Relaxed structures from a DFT study of a free-standing (101) film of 6 cation layers cut from tetragonal (P42/nmc) ZrO2; indexed on a 3.6 × 3.6 × 5.2 Å cell, bare, doped with 2 La for Zr and 1 O vacancy per 45 Å² cell

They can include metastable forms, forms that only their symmetry keeps from distorting, and reference structures, such as a clean host or a free molecule. Many lattices were held, and may come from another functional. Learned potentials proposed many of the starting structures, and made any amorphous part.

A film (2 La, 47 O and 22 Zr atoms), relaxed in r2SCAN+rVV10:
71
Lattice="7.1895 0 0 3.5947 6.3247 0 0 0 30.7" pbc="T T F"
O 3.562 0.265 6.999
O 7.123 0.261 6.994
O 5.374 3.768 7.196
O 8.968 3.753 7.203
Zr 3.573 4.708 7.817
Zr 7.162 4.708 7.817
Zr 5.398 1.431 7.931
Zr 1.806 1.467 7.938
O 3.589 2.339 8.501
O 7.177 2.335 8.501
O 5.359 5.903 8.744
O 8.955 5.89 8.761
O 3.575 4.491 9.905
O 7.156 4.49 9.904
O 1.787 1.71 10.153
O 5.381 1.699 10.162
Zr 3.587 2.603 10.754
Zr 7.176 2.602 10.755
Zr 5.377 5.72 10.798
Zr 8.972 5.73 10.821
O 3.572 0.278 11.392
O 7.182 0.279 11.392
O 5.37 3.833 11.657
O 8.964 3.83 11.653
O 3.582 2.408 12.847
O 7.161 2.408 12.848
O 8.971 5.985 13.14
O 5.379 5.95 13.152
Zr 3.568 0.528 13.726
Zr 7.186 0.526 13.726
Zr 5.378 3.695 13.747
Zr 8.976 3.66 13.735
O 3.563 4.53 14.341
O 7.196 4.527 14.348
O 1.779 1.794 14.597
O 5.369 1.781 14.6
O 3.481 0.343 15.806
O 7.255 0.342 15.798
O 8.983 3.855 16.111
O 5.378 3.982 16.073
Zr 5.383 1.613 16.629
Zr 1.792 1.62 16.705
Zr 3.565 4.779 16.708
Zr 7.21 4.767 16.687
O 7.131 2.501 17.236
O 3.639 2.498 17.267
O 8.967 6.031 17.385
O 5.339 6.057 17.682
O 7.387 4.597 18.811
O 3.356 4.609 18.853
O 5.414 1.69 18.959
O 1.778 2.124 19.001
Zr 8.961 5.946 19.521
Zr 3.669 2.638 19.629
Zr 7.112 2.666 19.603
Zr 5.373 5.804 19.736
O 3.532 0.538 20.108
O 7.187 0.497 20.329
O 5.397 3.833 20.273
O 8.788 5.202 21.373
O 7.497 2.727 21.606
O 3.376 2.766 21.652
O 5.421 5.896 21.844
Zr 7.415 0.689 22.588
La 3.708 0.495 22.772
La 5.414 3.747 22.79
Zr 9.006 3.761 22.826
O 5.709 1.467 23.311
O 3.395 5.012 23.418
O 1.671 1.693 23.58
O 7.421 4.636 23.706

A film (2 La, 47 O and 22 Zr atoms), relaxed in r2SCAN+rVV10:
71
Lattice="7.1895 0 0 3.5947 6.3247 0 0 0 30.7" pbc="T T F"
O 3.588 0.262 7.008
O 7.214 0.256 7.001
O 5.362 3.748 7.211
O 8.955 3.763 7.203
Zr 3.567 4.704 7.825
Zr 7.168 4.703 7.824
Zr 1.736 1.428 7.939
Zr 5.327 1.463 7.948
O 3.548 2.337 8.511
O 7.151 2.329 8.51
O 5.379 5.887 8.768
O 8.977 5.898 8.752
O 3.572 4.488 9.915
O 7.178 4.485 9.911
O 1.759 1.694 10.172
O 5.352 1.706 10.161
Zr 3.551 2.6 10.765
Zr 7.153 2.598 10.763
Zr 5.358 5.725 10.829
Zr 8.954 5.715 10.807
O 3.57 0.273 11.401
O 7.148 0.274 11.403
O 5.37 3.825 11.661
O 8.965 3.829 11.665
O 3.564 2.403 12.857
O 7.174 2.404 12.855
O 5.362 5.979 13.144
O 8.955 5.944 13.162
Zr 3.573 0.521 13.731
Zr 7.147 0.521 13.73
Zr 5.361 3.654 13.743
Zr 8.955 3.69 13.761
O 3.587 4.527 14.35
O 7.137 4.523 14.355
O 1.771 1.772 14.604
O 5.371 1.784 14.603
O 3.647 0.335 15.811
O 7.089 0.335 15.816
O 5.361 3.853 16.119
O 8.962 3.989 16.064
Zr 1.769 1.581 16.632
Zr 5.367 1.61 16.71
Zr 3.59 4.766 16.709
Zr 7.137 4.763 16.71
O 3.505 2.499 17.239
O 7.225 2.507 17.23
O 5.372 6.013 17.429
O 8.959 6.031 17.677
O 5.372 2.133 18.919
O 3.77 4.595 18.869
O 6.962 4.588 18.877
O 1.761 1.685 18.955
Zr 3.513 2.619 19.576
Zr 7.219 2.622 19.594
Zr 5.362 5.966 19.582
Zr 8.957 5.745 19.732
O 3.626 0.514 20.13
O 7.093 0.516 20.156
O 8.973 3.768 20.391
O 3.967 2.811 21.519
O 6.848 2.852 21.563
O 5.365 5.518 21.607
O 8.937 5.827 21.83
Zr 8.895 3.848 22.604
La 3.565 0.625 22.766
La 7.146 0.597 22.763
Zr 5.343 3.695 22.836
O 1.759 1.967 23.302
O 3.484 4.543 23.495
O 7.206 4.572 23.535
O 5.363 1.873 23.699

A film (2 La, 47 O and 22 Zr atoms), relaxed in r2SCAN+rVV10:
71
Lattice="7.1895 0 0 3.5947 6.3247 0 0 0 30.7" pbc="T T F"
O 7.235 0.242 6.999
O 3.591 0.254 7.014
O 5.375 3.738 7.213
O 8.965 3.753 7.206
Zr 3.579 4.695 7.829
Zr 7.18 4.691 7.826
Zr 1.75 1.413 7.939
Zr 5.335 1.456 7.951
O 3.562 2.33 8.511
O 7.16 2.313 8.512
O 5.386 5.873 8.774
O 8.99 5.892 8.752
O 3.575 4.477 9.921
O 7.191 4.471 9.909
O 1.773 1.687 10.169
O 5.362 1.696 10.168
Zr 3.562 2.588 10.771
Zr 7.166 2.586 10.759
Zr 5.371 5.715 10.831
Zr 8.972 5.711 10.811
O 3.58 0.255 11.397
O 7.17 0.273 11.399
O 5.376 3.819 11.669
O 8.966 3.818 11.666
O 3.542 2.379 12.856
O 7.173 2.398 12.859
O 8.983 5.95 13.148
O 5.373 5.975 13.169
Zr 3.597 0.507 13.738
Zr 7.164 0.523 13.745
Zr 8.98 3.661 13.744
Zr 5.417 3.659 13.755
O 7.197 4.538 14.336
O 3.601 4.483 14.352
O 5.366 1.787 14.607
O 1.727 1.789 14.662
O 6.997 0.283 15.806
O 3.613 0.369 15.801
O 5.441 3.879 16.089
O 8.982 3.947 16.169
Zr 3.67 4.751 16.647
Zr 5.408 1.583 16.701
Zr 1.859 1.688 16.717
Zr 7.198 4.821 16.753
O 3.642 2.537 17.31
O 7.209 2.364 17.37
O 5.364 6.08 17.431
O 8.732 6.138 17.761
O 3.591 4.741 18.717
O 6.86 4.488 18.766
O 1.921 1.809 19.046
O 5.361 1.94 19.314
Zr 5.412 5.923 19.505
Zr 7.307 2.66 19.728
Zr 3.602 2.92 19.68
Zr 9.049 5.999 19.842
O 7.297 0.509 20.282
O 8.932 3.984 20.37
O 3.476 0.25 20.533
O 5.046 4.397 20.808
O 3.635 2.571 21.709
O 7.022 2.662 21.792
O 9.051 6.044 21.997
Zr 3.711 0.706 22.666
Zr 5.305 3.671 22.697
La 8.94 3.789 22.78
La 7.186 0.616 23.181
O 6.767 5.056 23.238
O 2.053 1.498 23.539
O 3.808 4.664 23.613
O 5.169 1.797 23.701

A film (2 La, 47 O and 22 Zr atoms), relaxed in r2SCAN+rVV10:
71
Lattice="7.1895 0 0 3.5947 6.3247 0 0 0 31" pbc="T T F"
O 6.675 6.083 7.015
O 7.175 0.322 7.124
O 9.176 3.601 7.24
O 5.394 3.539 7.631
Zr 1.928 1.156 7.914
Zr 7.404 4.467 7.987
Zr 3.597 4.693 8.02
Zr 5.715 1.498 8.223
O 8.983 5.802 8.731
O 3.657 1.729 8.804
O 7.489 2.368 8.783
O 4.977 5.966 9.171
O 3.172 4.08 9.941
O 7.179 4.606 10.03
O 5.681 1.524 10.325
O 1.847 1.63 10.947
Zr 9.109 5.617 10.889
Zr 3.818 2.401 10.962
Zr 7.322 2.716 11.057
Zr 5.62 5.813 11.152
O 3.887 0.325 11.706
O 5.406 3.79 11.679
O 3.633 6.022 11.817
O 8.573 4.037 12.119
O 6.761 2.075 12.946
O 3.588 2.589 13.019
O 5.659 5.857 13.335
Zr 5.496 3.623 13.858
O 9.015 5.97 13.944
Zr 7.411 0.407 13.984
Zr 3.693 0.707 14.056
Zr 9.206 3.817 14.131
O 1.8 1.81 14.686
O 3.864 4.643 14.683
O 7.218 4.044 14.787
O 4.969 2.045 15.109
O 3.141 0.096 15.952
O 7.191 0.585 16.025
O 9.242 3.862 16.322
Zr 1.889 1.626 16.886
O 5.418 3.992 16.901
Zr 7.404 4.737 16.937
Zr 5.582 1.848 17.105
Zr 3.689 5.025 17.066
O 8.964 6.148 17.623
O 7.433 2.662 17.666
O 3.618 2.074 17.79
O 1.33 0.052 18.146
O 3.147 4.443 18.965
O 7.17 4.925 18.99
O 5.637 1.881 19.317
Zr 9.054 6.004 19.77
O 1.79 2.004 19.866
Zr 3.766 2.712 20.023
Zr 7.263 3.087 19.991
Zr 5.525 6.151 20.175
O 3.813 0.615 20.622
O 5.338 4.084 20.623
O 7.074 0.222 20.867
O 8.602 4.511 21.1
O 7.213 2.65 21.999
O 3.455 2.77 22.099
O 5.496 6.143 22.292
Zr 7.31 0.786 22.96
Zr 8.912 3.755 22.985
La 5.359 3.882 23.065
La 3.618 0.713 23.493
O 3.186 5.142 23.541
O 5.671 1.591 23.85
O 7.423 4.754 23.904
O 1.585 1.889 23.985

A film (2 La, 47 O and 22 Zr atoms), relaxed in r2SCAN+rVV10:
71
Lattice="7.1895 0 0 3.5947 6.3247 0 0 0 30.7" pbc="T T F"
O 3.546 0.271 6.983
O 7.183 0.279 7.009
O 5.401 3.758 7.204
O 9.01 3.782 7.19
Zr 3.6 4.714 7.813
Zr 7.203 4.722 7.818
Zr 1.845 1.434 7.927
Zr 5.45 1.483 7.942
O 3.617 2.334 8.517
O 7.226 2.366 8.485
O 8.969 5.913 8.743
O 5.401 5.897 8.758
O 3.597 4.504 9.893
O 7.196 4.501 9.917
O 5.434 1.722 10.148
O 1.807 1.7 10.16
Zr 7.222 2.616 10.75
Zr 3.613 2.607 10.752
Zr 5.41 5.735 10.819
Zr 9.005 5.727 10.801
O 3.622 0.315 11.352
O 7.198 0.267 11.427
O 9.021 3.838 11.645
O 5.38 3.83 11.654
O 7.232 2.424 12.824
O 3.58 2.416 12.875
O 8.973 5.945 13.146
O 5.437 5.981 13.126
Zr 3.616 0.535 13.713
Zr 7.195 0.526 13.721
Zr 5.407 3.672 13.733
Zr 9.004 3.676 13.746
O 3.629 4.582 14.277
O 7.188 4.489 14.411
O 1.743 1.769 14.626
O 5.47 1.787 14.568
O 3.666 0.383 15.73
O 7.113 0.315 15.862
O 5.326 3.86 16.092
O 9.079 3.954 16.053
Zr 1.803 1.615 16.671
Zr 5.412 1.614 16.66
Zr 3.632 4.777 16.68
Zr 7.208 4.754 16.672
O 7.22 2.577 17.048
O 3.589 2.431 17.374
O 5.523 6.014 17.442
O 8.746 6.053 17.599
O 3.481 4.803 18.8
O 7.322 4.491 18.954
O 5.694 1.673 19.064
O 1.548 1.807 19.161
Zr 9.013 5.829 19.618
La 3.624 2.649 19.824
La 5.409 5.879 19.773
Zr 7.176 2.714 20.019
O 5.465 3.781 20.788
O 3.932 0.349 20.878
O 6.91 0.299 20.936
O 8.997 4.03 20.966
O 7.149 2.588 22.188
O 5.454 5.836 22.311
O 3.777 2.602 22.375
Zr 5.45 3.876 22.754
Zr 7.275 0.549 22.924
Zr 3.601 0.58 22.924
Zr 9.05 3.603 22.947
O 3.456 4.831 23.532
O 7.422 4.79 23.536
O 5.446 0.917 23.675
O 1.821 1.617 23.717

A film (2 La, 47 O and 22 Zr atoms), relaxed in r2SCAN+rVV10:
71
Lattice="7.1895 0 0 3.5947 6.3247 0 0 0 30.7" pbc="T T F"
O 3.612 0.277 6.984
O 7.17 0.282 7.006
O 5.359 3.785 7.188
O 8.969 3.764 7.2
Zr 3.577 4.717 7.81
Zr 7.164 4.725 7.816
Zr 5.349 1.439 7.925
Zr 1.747 1.482 7.938
O 3.568 2.339 8.515
O 7.15 2.368 8.481
O 5.39 5.914 8.741
O 8.959 5.9 8.754
O 3.576 4.508 9.891
O 7.17 4.503 9.914
O 1.75 1.723 10.144
O 5.378 1.703 10.155
Zr 3.57 2.61 10.748
Zr 7.152 2.618 10.746
Zr 5.365 5.73 10.798
Zr 8.96 5.737 10.815
O 3.559 0.318 11.348
O 7.172 0.27 11.424
O 5.345 3.839 11.641
O 8.987 3.831 11.65
O 7.136 2.427 12.82
O 3.599 2.417 12.873
O 5.398 5.946 13.142
O 8.933 5.983 13.122
Zr 3.565 0.536 13.71
Zr 7.175 0.527 13.718
Zr 5.366 3.677 13.742
Zr 8.963 3.673 13.73
O 3.55 4.584 14.273
O 7.182 4.489 14.409
O 1.708 1.788 14.565
O 5.438 1.769 14.623
O 3.514 0.384 15.726
O 7.258 0.315 15.86
O 5.29 3.955 16.049
O 9.045 3.86 16.089
Zr 1.768 1.614 16.657
Zr 5.377 1.615 16.669
Zr 3.549 4.778 16.678
Zr 7.162 4.754 16.668
O 7.149 2.578 17.044
O 3.591 2.431 17.373
O 8.845 6.014 17.439
O 5.625 6.053 17.597
O 3.7 4.803 18.797
O 7.047 4.49 18.953
O 1.485 1.673 19.062
O 5.632 1.806 19.158
Zr 5.358 5.828 19.616
La 3.556 2.649 19.822
La 8.961 5.879 19.771
Zr 7.194 2.714 20.019
O 8.905 3.78 20.786
O 0.271 0.298 20.935
O 3.249 0.348 20.876
O 5.373 4.028 20.965
O 7.222 2.586 22.188
O 8.917 5.836 22.309
O 3.404 2.601 22.373
Zr 8.921 3.876 22.753
Zr 7.096 0.547 22.923
Zr 3.579 0.579 22.922
Zr 5.32 3.601 22.946
O 3.724 4.829 23.531
O 6.949 4.788 23.534
O 1.735 0.913 23.674
O 5.36 1.616 23.716

A film (2 La, 47 O and 22 Zr atoms), relaxed in r2SCAN+rVV10:
71
Lattice="7.1895 0 0 3.5947 6.3247 0 0 0 30.7" pbc="T T F"
O 3.557 0.312 7.041
O 7.114 0.304 7.015
O 5.394 3.811 7.225
O 8.973 3.796 7.232
Zr 7.173 4.747 7.844
Zr 3.583 4.756 7.849
Zr 1.839 1.508 7.973
Zr 5.424 1.473 7.964
O 3.607 2.4 8.518
O 7.197 2.367 8.55
O 5.347 5.945 8.776
O 8.972 5.928 8.789
O 7.162 4.537 9.924
O 3.582 4.533 9.951
O 1.82 1.745 10.185
O 5.382 1.738 10.186
Zr 3.605 2.649 10.779
Zr 7.193 2.641 10.782
Zr 5.389 5.758 10.839
Zr 8.986 5.76 10.849
O 7.189 0.346 11.389
O 3.592 0.3 11.456
O 5.405 3.86 11.682
O 8.948 3.862 11.68
O 7.182 2.448 12.905
O 3.585 2.463 12.856
O 5.359 5.983 13.165
O 9.014 5.985 13.166
Zr 3.591 0.56 13.737
Zr 7.188 0.567 13.74
Zr 5.39 3.692 13.779
Zr 8.98 3.691 13.778
O 7.185 4.604 14.326
O 3.59 4.517 14.457
O 1.849 1.796 14.616
O 5.326 1.797 14.616
O 7.182 0.411 15.77
O 3.589 0.368 15.86
O 5.455 3.893 16.104
O 8.914 3.892 16.103
Zr 1.805 1.61 16.704
Zr 5.375 1.608 16.703
Zr 3.59 4.793 16.687
Zr 7.185 4.819 16.682
O 3.59 2.565 17.213
O 7.184 2.418 17.431
O 5.275 6.026 17.503
O 9.091 6.024 17.503
O 7.183 4.635 18.795
O 1.878 1.892 19.03
O 5.301 1.888 19.029
O 3.588 4.525 19.004
Zr 7.184 2.731 19.59
Zr 3.593 2.682 19.823
La 5.378 5.863 19.853
La 8.988 5.861 19.854
O 3.589 0.754 20.726
O 5.722 3.642 20.899
O 8.636 3.644 20.902
O 7.183 0.935 20.953
O 3.587 2.852 22.039
O 5.532 5.917 22.397
O 8.833 5.918 22.397
Zr 3.588 0.9 22.712
Zr 5.359 3.86 22.898
Zr 9.003 3.86 22.899
Zr 7.182 0.55 22.95
O 1.656 1.816 23.511
O 5.518 1.817 23.51
O 7.181 4.116 23.661
O 3.587 4.865 23.685

A film (2 La, 47 O and 22 Zr atoms), relaxed in r2SCAN+rVV10:
71
Lattice="7.1895 0 0 3.5947 6.3247 0 0 0 30.8" pbc="T T F"
O 3.768 0.913 7.042
O 9.152 4.09 7.023
O 7.189 0.577 7.297
O 5.401 3.723 7.297
Zr 5.434 1.69 7.9
Zr 3.626 4.846 7.917
Zr 1.964 1.543 8.005
Zr 7.359 4.709 8.007
O 7.523 2.797 8.616
O 5.7 5.95 8.579
O 3.455 2.743 8.817
O 8.88 5.877 8.824
O 5.568 1.818 9.965
O 3.794 4.959 10
O 7.102 4.684 10.246
O 1.736 1.502 10.254
Zr 5.461 5.823 10.848
Zr 3.664 2.658 10.878
Zr 7.255 2.655 10.86
Zr 9.056 5.825 10.876
O 9.184 3.818 11.437
O 3.837 0.662 11.506
O 7.026 0.544 11.726
O 5.283 3.65 11.742
O 5.532 5.959 12.909
O 7.387 2.736 12.98
O 3.423 2.563 13.208
O 8.878 5.699 13.232
Zr 3.598 0.53 13.827
Zr 7.201 0.518 13.827
Zr 5.399 3.674 13.815
Zr 8.996 3.715 13.8
O 5.513 1.674 14.375
O 3.805 4.844 14.488
O 6.968 4.721 14.647
O 1.683 1.408 14.724
O 9.052 3.775 15.817
O 3.799 0.534 15.968
O 6.919 0.433 16.132
O 5.274 3.525 16.162
Zr 7.147 4.699 16.74
Zr 1.763 1.518 16.77
Zr 5.356 1.588 16.759
Zr 3.557 4.714 16.759
O 5.416 5.813 17.21
O 7.336 2.681 17.448
O 3.345 2.616 17.539
O 8.893 5.422 17.659
O 5.363 1.373 18.872
O 3.705 4.895 19.026
O 6.976 4.874 19.111
O 1.72 1.246 19.221
Zr 8.927 5.743 19.689
La 3.536 2.563 19.908
La 7.133 2.579 19.913
Zr 5.331 5.717 19.973
O 5.315 3.772 20.85
O 3.879 0.326 20.98
O 6.818 0.293 20.975
O 8.949 3.972 21.01
O 5.351 5.856 22.17
O 7.008 2.599 22.443
O 3.675 2.596 22.479
Zr 5.339 3.888 22.813
Zr 3.52 0.55 22.987
Zr 7.167 0.547 22.979
Zr 8.937 3.559 23.02
O 3.396 4.827 23.589
O 7.294 4.821 23.594
O 5.347 0.837 23.744
O 1.741 1.554 23.777

A film (2 La, 47 O and 22 Zr atoms), relaxed in r2SCAN+rVV10:
71
Lattice="7.1895 0 0 3.5947 6.3247 0 0 0 31" pbc="T T F"
O 8.985 4.256 7.011
O 3.712 0.592 7.277
O 7.074 0.596 7.269
O 5.397 3.681 7.316
Zr 1.798 1.418 7.983
Zr 5.396 1.729 7.97
Zr 3.492 4.769 8.04
Zr 7.291 4.768 8.037
O 3.31 2.74 8.61
O 7.475 2.736 8.614
O 5.388 5.859 8.66
O 8.993 5.803 9
O 5.392 2.089 10.033
O 1.802 1.521 10.189
O 3.837 4.584 10.27
O 6.953 4.588 10.265
Zr 3.528 2.561 10.849
Zr 7.259 2.56 10.847
Zr 5.393 5.867 10.882
Zr 8.987 5.648 11.038
O 3.706 0.516 11.418
O 7.082 0.517 11.41
O 8.986 3.626 11.615
O 3.926 2.833 12.859
O 6.852 2.827 12.856
O 5.391 5.462 12.921
O 8.994 5.701 13.088
Zr 8.993 3.756 13.879
La 3.591 0.544 14.002
La 7.198 0.549 14.001
Zr 5.395 3.704 14.193
O 1.804 1.908 14.664
O 3.437 4.535 14.832
O 7.352 4.536 14.817
O 5.39 1.747 15.007
O 5.401 4.009 16.24
O 3.379 0.453 16.395
O 7.409 0.464 16.38
O 8.977 3.657 16.708
Zr 1.796 1.625 17.116
Zr 5.391 1.57 17.118
Zr 3.594 4.737 17.147
Zr 7.189 4.738 17.149
O 8.999 5.956 17.72
O 3.815 2.639 17.814
O 6.965 2.623 17.842
O 5.376 5.658 18.081
O 1.807 1.73 19.173
O 3.345 4.626 19.327
O 7.428 4.641 19.303
O 5.367 1.513 19.519
Zr 8.978 5.821 20.018
Zr 3.572 2.607 20.084
Zr 7.19 2.61 20.085
Zr 5.383 5.796 20.089
O 7.338 0.503 20.746
O 5.402 3.815 20.697
O 3.427 0.474 20.78
O 8.962 3.41 21.04
O 8.996 5.814 22.059
O 3.884 2.47 22.211
O 6.874 2.456 22.24
O 5.35 5.738 22.385
Zr 5.371 3.8 22.894
Zr 3.676 0.484 22.971
Zr 7.068 0.488 22.955
Zr 8.98 3.573 23.065
O 1.807 1.61 23.672
O 3.484 4.583 23.715
O 7.271 4.617 23.681
O 5.364 1.076 23.989

A film (2 La, 47 O and 22 Zr atoms), relaxed in r2SCAN+rVV10:
71
Lattice="7.1895 0 0 3.5947 6.3247 0 0 0 30.9" pbc="T T F"
O 5.309 4.192 7.02
O 3.411 0.506 7.304
O 8.947 3.561 7.335
O 7.243 0.474 7.365
Zr 5.327 1.287 8.033
Zr 1.75 1.642 8.005
Zr 3.638 4.667 8.073
Zr 6.999 4.659 8.079
O 3.834 2.626 8.658
O 6.803 2.666 8.652
O 8.881 5.719 8.69
O 5.373 5.649 9.076
O 1.712 2.01 10.037
O 5.376 1.371 10.225
O 3.312 4.501 10.289
O 7.39 4.445 10.39
Zr 3.599 2.435 10.845
Zr 7.054 2.446 10.93
Zr 8.943 5.735 10.922
Zr 5.351 5.459 11.114
O 3.429 0.397 11.423
O 7.321 0.414 11.509
O 5.28 3.465 11.642
O 2.96 2.663 12.77
O 7.309 2.765 13.019
O 8.962 5.414 12.955
O 5.44 5.521 13.21
La 7.192 0.44 14.002
La 3.593 0.539 13.968
Zr 8.998 3.611 14.229
Zr 5.561 3.705 14.239
O 3.659 4.374 14.79
O 5.4 1.781 14.89
O 7.244 4.552 14.907
O 1.784 1.714 15.055
O 7.128 0.282 16.351
O 3.673 0.356 16.362
O 5.45 3.844 16.495
O 9.03 3.87 16.504
Zr 3.642 4.714 17.134
Zr 1.845 1.533 17.17
Zr 5.425 1.513 17.16
Zr 7.247 4.778 17.16
O 7.243 2.444 17.732
O 3.621 2.468 17.747
O 5.429 5.958 18.011
O 8.988 5.943 18.068
O 3.648 4.568 19.234
O 7.19 4.553 19.256
O 5.429 1.782 19.424
O 1.836 1.751 19.476
Zr 7.225 2.645 20.041
Zr 3.634 2.66 20.06
Zr 5.426 5.763 20.126
Zr 9.028 5.759 20.139
O 3.645 0.357 20.719
O 7.214 0.361 20.72
O 5.398 3.862 20.975
O 9.032 3.867 20.953
O 3.606 2.465 22.131
O 7.227 2.489 22.108
O 5.43 6.032 22.354
O 9.026 6.009 22.382
Zr 3.644 0.58 22.927
Zr 7.235 0.624 22.937
Zr 5.417 3.663 23.059
Zr 9.019 3.655 23.054
O 3.632 4.595 23.679
O 7.216 4.609 23.673
O 1.786 1.772 23.88
O 5.432 1.77 23.86

A film (2 La, 47 O and 22 Zr atoms), relaxed in r2SCAN+rVV10:
71
Lattice="7.1895 0 0 3.5947 6.3247 0 0 0 31.2" pbc="T T F"
O 6.545 6.253 7.013
O 7.054 0.521 7.104
O 9.082 3.747 7.249
O 5.285 3.705 7.608
Zr 1.823 1.364 7.892
Zr 7.29 4.633 7.966
Zr 3.507 4.884 8.009
Zr 5.609 1.68 8.221
O 8.872 5.969 8.705
O 3.546 1.889 8.816
O 7.384 2.541 8.792
O 4.824 6.192 9.165
O 3.148 4.279 9.937
O 6.991 4.761 9.978
O 5.573 1.71 10.335
Zr 9.026 5.812 10.842
O 1.728 1.803 10.972
Zr 3.693 2.544 10.979
Zr 7.207 2.909 11.063
Zr 5.486 5.974 11.137
O 3.765 0.446 11.627
O 5.29 3.924 11.718
O 10.681 6.283 11.889
O 8.499 4.237 11.959
O 3.57 2.591 13.07
O 6.895 2.423 13.171
O 5.562 6.004 13.29
Zr 5.318 3.789 13.895
Zr 7.324 0.509 14.072
O 8.934 6.283 14.05
Zr 3.558 0.802 14.174
La 8.844 3.826 14.207
O 3.786 4.855 14.785
O 1.745 1.587 14.942
O 6.756 4.552 15.127
O 4.764 2.365 15.291
O 3.526 0.472 16.328
O 7.063 0.802 16.364
O 8.746 3.548 16.719
Zr 1.798 1.5 17.137
Zr 5.252 1.547 17.152
La 3.649 4.647 17.218
Zr 7.208 4.84 17.254
O 5.865 3.391 17.564
O 8.878 5.967 17.972
O 5.536 5.886 18.097
O 3.452 2.36 18.165
O 0.973 1.571 19.069
O 7.53 4.485 19.452
O 5.49 1.659 19.623
O 3.395 4.758 19.612
Zr 8.897 5.96 20.104
Zr 5.188 6.004 20.189
Zr 3.715 2.718 20.275
Zr 7.15 2.718 20.382
O 3.337 0.645 20.499
O 5.381 3.952 20.913
O 7.145 0.482 21.199
O 1.906 3.062 21.256
O 8.496 5.531 22.084
O 4.152 2.336 22.434
O 6.958 2.628 22.534
O 5.537 5.905 22.48
Zr 5.409 3.96 23.053
Zr 3.777 0.502 23.22
Zr 8.838 3.685 23.219
Zr 7.31 0.599 23.258
O 3.505 4.702 23.674
O 1.797 1.691 23.952
O 7.173 4.629 24.093
O 5.531 0.8 24.187
